Relaxed surfaces of Ir6ZnAl3Ga2 (Immm)

Miller indices refer to the conventional cell with roughly a = 4.2 Å, b = 6.0 Å, c = 12.7 Å. A slab's termination, or an adsorbate's site, needn't be the most stable one. Unless it was free, the lattice is the bulk crystal's, which may come from another functional.

A (100) slab (12 Al, 8 Ga, 24 Ir and 4 Zn atoms), relaxed in RPBE:
48
Lattice="6.0921 0 0 0 12.9184 0 0 0 20.7793" pbc="T T F"
Ga 3.046 2.149 6.88
Zn 3.046 6.459 6.894
Ga 3.046 10.77 6.88
Al 0 2.118 7.138
Al 0 6.459 7.116
Al 0 10.8 7.138
Ir 1.568 0 7.265
Ir 4.524 0 7.265
Ir 1.532 4.265 7.26
Ir 4.56 4.265 7.26
Ir 1.532 8.654 7.26
Ir 4.56 8.654 7.26
Zn 0 0 9.315
Al 3.046 0 9.336
Ga 0 4.3 9.291
Al 3.046 4.32 9.304
Ir 1.523 6.459 9.321
Ir 4.569 6.459 9.321
Ga 0 8.619 9.291
Al 3.046 8.599 9.304
Ir 1.539 2.153 9.365
Ir 4.553 2.153 9.365
Ir 1.539 10.765 9.365
Ir 4.553 10.765 9.365
Ir 1.507 4.306 11.414
Ir 4.585 4.306 11.414
Al 0 6.459 11.443
Ir 1.507 8.612 11.414
Ir 4.585 8.612 11.414
Ir 1.523 0 11.458
Ir 4.569 0 11.458
Al 0 2.14 11.475
Ga 3.046 2.16 11.488
Zn 3.046 6.459 11.464
Al 0 10.779 11.475
Ga 3.046 10.759 11.488
Ir 1.514 2.194 13.52
Ir 4.578 2.194 13.52
Ir 1.478 6.459 13.515
Ir 4.614 6.459 13.515
Ir 1.514 10.724 13.52
Ir 4.578 10.724 13.52
Al 3.046 4.341 13.642
Al 3.046 8.577 13.642
Al 3.046 0 13.664
Zn 0 0 13.885
Ga 0 4.311 13.9
Ga 0 8.608 13.9

A (100) slab with H added as an adsorbate (12 Al, 8 Ga, 1 H, 24 Ir and 4 Zn atoms), relaxed in RPBE with the first 24 atoms held:
49
Lattice="6.0921 0 0 0 12.9184 0 0 0 20.7793" pbc="T T F"
Ga 3.046 2.149 5.63
Zn 3.046 6.459 5.644
Ga 3.046 10.77 5.63
Al 0 2.118 5.888
Al 0 6.459 5.866
Al 0 10.8 5.888
Ir 1.568 0 6.015
Ir 4.524 0 6.015
Ir 1.532 4.265 6.01
Ir 4.56 4.265 6.01
Ir 1.532 8.654 6.01
Ir 4.56 8.654 6.01
Ga 0 4.3 8.041
Ga 0 8.619 8.041
Zn 0 0 8.065
Al 3.046 0 8.086
Ir 1.539 2.153 8.115
Ir 4.553 2.153 8.115
Al 3.046 4.32 8.054
Ir 1.523 6.459 8.071
Ir 4.569 6.459 8.071
Al 3.046 8.599 8.054
Ir 1.539 10.765 8.115
Ir 4.553 10.765 8.115
Ir 1.521 0.012 10.209
Ir 4.572 0.004 10.215
Al 6.089 2.138 10.236
Ga 3.048 2.158 10.241
Ir 1.506 4.272 10.17
Ir 4.586 4.3 10.17
Zn 3.042 6.448 10.213
Al 0.005 6.451 10.184
Ir 1.509 8.608 10.157
Ir 4.585 8.609 10.165
Ga 3.047 10.758 10.232
Al 6.091 10.777 10.218
Ir 4.58 2.2 12.268
Ir 1.471 6.478 12.259
Ir 4.622 6.453 12.262
Ir 1.511 10.719 12.258
Ir 4.579 10.739 12.269
Ir 1.543 2.208 12.359
Al 3.035 4.357 12.389
Al 3.055 8.58 12.377
Al 3.028 12.917 12.403
Zn 0.012 0.006 12.617
Ga 0.022 4.311 12.639
Ga 6.082 8.616 12.644
H 1.545 1.795 13.925

A (100) slab with H added as an adsorbate (12 Al, 8 Ga, 1 H, 24 Ir and 4 Zn atoms), relaxed in RPBE with the first 24 atoms held:
49
Lattice="6.0921 0 0 0 12.9184 0 0 0 20.7793" pbc="T T F"
Ga 3.046 2.149 5.63
Zn 3.046 6.459 5.644
Ga 3.046 10.77 5.63
Al 0 2.118 5.888
Al 0 6.459 5.866
Al 0 10.8 5.888
Ir 1.568 0 6.015
Ir 4.524 0 6.015
Ir 1.532 4.265 6.01
Ir 4.56 4.265 6.01
Ir 1.532 8.654 6.01
Ir 4.56 8.654 6.01
Ga 0 4.3 8.041
Ga 0 8.619 8.041
Zn 0 0 8.065
Al 3.046 0 8.086
Ir 1.539 2.153 8.115
Ir 4.553 2.153 8.115
Al 3.046 4.32 8.054
Ir 1.523 6.459 8.071
Ir 4.569 6.459 8.071
Al 3.046 8.599 8.054
Ir 1.539 10.765 8.115
Ir 4.553 10.765 8.115
Al 0 2.146 10.223
Ga 3.046 2.157 10.222
Ir 1.507 4.307 10.158
Ir 4.585 4.307 10.158
Al 0 6.455 10.185
Zn 3.046 6.463 10.206
Ir 1.505 8.618 10.171
Ir 4.587 8.618 10.171
Al 0 10.777 10.229
Ga 3.046 10.766 10.232
Ir 1.518 12.914 10.219
Ir 4.574 12.914 10.219
Ir 1.534 2.207 12.263
Ir 4.558 2.207 12.263
Ir 1.484 6.439 12.259
Ir 4.608 6.439 12.259
Ir 1.517 10.706 12.315
Ir 4.576 10.706 12.315
Al 3.046 0.003 12.424
Al 3.046 4.344 12.388
Al 3.046 8.555 12.4
Zn 0 0.095 12.598
Ga 0 4.299 12.643
Ga 0 8.546 12.591
H 0 11.116 13.283

A (100) slab with OH added as an adsorbate (12 Al, 8 Ga, 1 H, 24 Ir, 1 O and 4 Zn atoms), relaxed in RPBE with the first 24 atoms held:
50
Lattice="6.0921 0 0 0 12.9184 0 0 0 20.7793" pbc="T T F"
Ga 3.046 2.149 5.63
Zn 3.046 6.459 5.644
Ga 3.046 10.77 5.63
Al 0 2.118 5.888
Al 0 6.459 5.866
Al 0 10.8 5.888
Ir 1.568 0 6.015
Ir 4.524 0 6.015
Ir 1.532 4.265 6.01
Ir 4.56 4.265 6.01
Ir 1.532 8.654 6.01
Ir 4.56 8.654 6.01
Ga 0 4.3 8.041
Ga 0 8.619 8.041
Zn 0 0 8.065
Al 3.046 0 8.086
Ir 1.539 2.153 8.115
Ir 4.553 2.153 8.115
Al 3.046 4.32 8.054
Ir 1.523 6.459 8.071
Ir 4.569 6.459 8.071
Al 3.046 8.599 8.054
Ir 1.539 10.765 8.115
Ir 4.553 10.765 8.115
Ir 4.549 0.006 10.22
Al 0.02 2.145 10.228
Ga 3.044 2.16 10.222
Ir 1.495 4.296 10.177
Ir 4.58 4.314 10.156
Al 0.003 6.458 10.18
Zn 3.043 6.458 10.21
Ir 1.505 8.604 10.152
Ir 4.583 8.61 10.157
Ga 3.039 10.755 10.233
Al 6.084 10.783 10.197
Ir 1.529 0.011 10.272
Ir 4.596 2.25 12.222
Ir 1.466 10.654 12.246
Ir 1.586 2.318 12.288
Ir 1.472 6.488 12.263
Ir 4.63 6.475 12.261
Ir 4.585 10.7 12.258
Al 3.064 4.413 12.366
Al 3.051 8.574 12.384
Zn 6.028 -0.001 12.512
Al 3.048 12.805 12.486
Ga 0.019 4.336 12.652
Ga 6.076 8.587 12.703
O 2.165 0.737 13.891
H 2.673 1.173 14.596

A (100) slab with OH added as an adsorbate (12 Al, 8 Ga, 1 H, 24 Ir, 1 O and 4 Zn atoms), relaxed in RPBE with the first 24 atoms held:
50
Lattice="6.0921 0 0 0 12.9184 0 0 0 20.7793" pbc="T T F"
Ga 3.046 2.149 5.63
Zn 3.046 6.459 5.644
Ga 3.046 10.77 5.63
Al 0 2.118 5.888
Al 0 6.459 5.866
Al 0 10.8 5.888
Ir 1.568 0 6.015
Ir 4.524 0 6.015
Ir 1.532 4.265 6.01
Ir 4.56 4.265 6.01
Ir 1.532 8.654 6.01
Ir 4.56 8.654 6.01
Ga 0 4.3 8.041
Ga 0 8.619 8.041
Zn 0 0 8.065
Al 3.046 0 8.086
Ir 1.539 2.153 8.115
Ir 4.553 2.153 8.115
Al 3.046 4.32 8.054
Ir 1.523 6.459 8.071
Ir 4.569 6.459 8.071
Al 3.046 8.599 8.054
Ir 1.539 10.765 8.115
Ir 4.553 10.765 8.115
Ir 4.565 0 10.208
Al 6.09 2.138 10.207
Ga 3.04 2.153 10.222
Ir 1.5 4.306 10.165
Ir 4.581 4.308 10.159
Zn 3.042 6.459 10.211
Al 6.091 6.459 10.182
Ir 1.5 8.613 10.165
Ir 4.581 8.611 10.159
Ga 3.04 10.765 10.222
Al 6.09 10.78 10.207
Ir 1.527 0 10.284
Ir 4.573 2.219 12.242
Ir 1.503 2.325 12.249
Ir 1.503 10.594 12.249
Ir 4.573 10.7 12.242
Ir 1.47 6.459 12.263
Ir 4.621 6.459 12.264
Al 3.097 0 12.438
Al 3.058 4.383 12.384
Al 3.058 8.536 12.384
Zn 6.032 0 12.546
Ga 6.073 4.347 12.689
Ga 6.073 8.572 12.689
O 1.93 0 13.859
H 2.184 0 14.799

A (100) slab with OH added as an adsorbate (12 Al, 8 Ga, 1 H, 24 Ir, 1 O and 4 Zn atoms), relaxed in RPBE with the first 24 atoms held:
50
Lattice="6.0921 0 0 0 12.9184 0 0 0 20.7793" pbc="T T F"
Ga 3.046 2.149 5.63
Zn 3.046 6.459 5.644
Ga 3.046 10.77 5.63
Al 0 2.118 5.888
Al 0 6.459 5.866
Al 0 10.8 5.888
Ir 1.568 0 6.015
Ir 4.524 0 6.015
Ir 1.532 4.265 6.01
Ir 4.56 4.265 6.01
Ir 1.532 8.654 6.01
Ir 4.56 8.654 6.01
Ga 0 4.3 8.041
Ga 0 8.619 8.041
Zn 0 0 8.065
Al 3.046 0 8.086
Ir 1.539 2.153 8.115
Ir 4.553 2.153 8.115
Al 3.046 4.32 8.054
Ir 1.523 6.459 8.071
Ir 4.569 6.459 8.071
Al 3.046 8.599 8.054
Ir 1.539 10.765 8.115
Ir 4.553 10.765 8.115
Al 0 2.132 10.175
Ga 3.046 2.176 10.24
Ir 1.51 4.311 10.152
Ir 4.583 4.311 10.152
Al 0 6.455 10.178
Zn 3.046 6.458 10.21
Ir 1.497 8.608 10.163
Ir 4.595 8.608 10.163
Ga 3.046 10.759 10.209
Al 0 10.769 10.263
Ir 1.542 12.904 10.254
Ir 4.55 12.904 10.254
Ir 1.438 2.247 12.248
Ir 4.654 2.247 12.248
Ir 1.462 6.408 12.262
Ir 4.63 6.408 12.262
Ir 1.583 10.561 12.26
Ir 4.509 10.561 12.26
Al 3.046 4.314 12.384
Al 3.046 8.428 12.36
Al 3.046 0.265 12.459
Zn 0 12.85 12.488
Ga 0 8.565 12.658
Ga 0 4.34 12.773
O 3.046 11.957 13.796
H 3.046 12.073 14.76
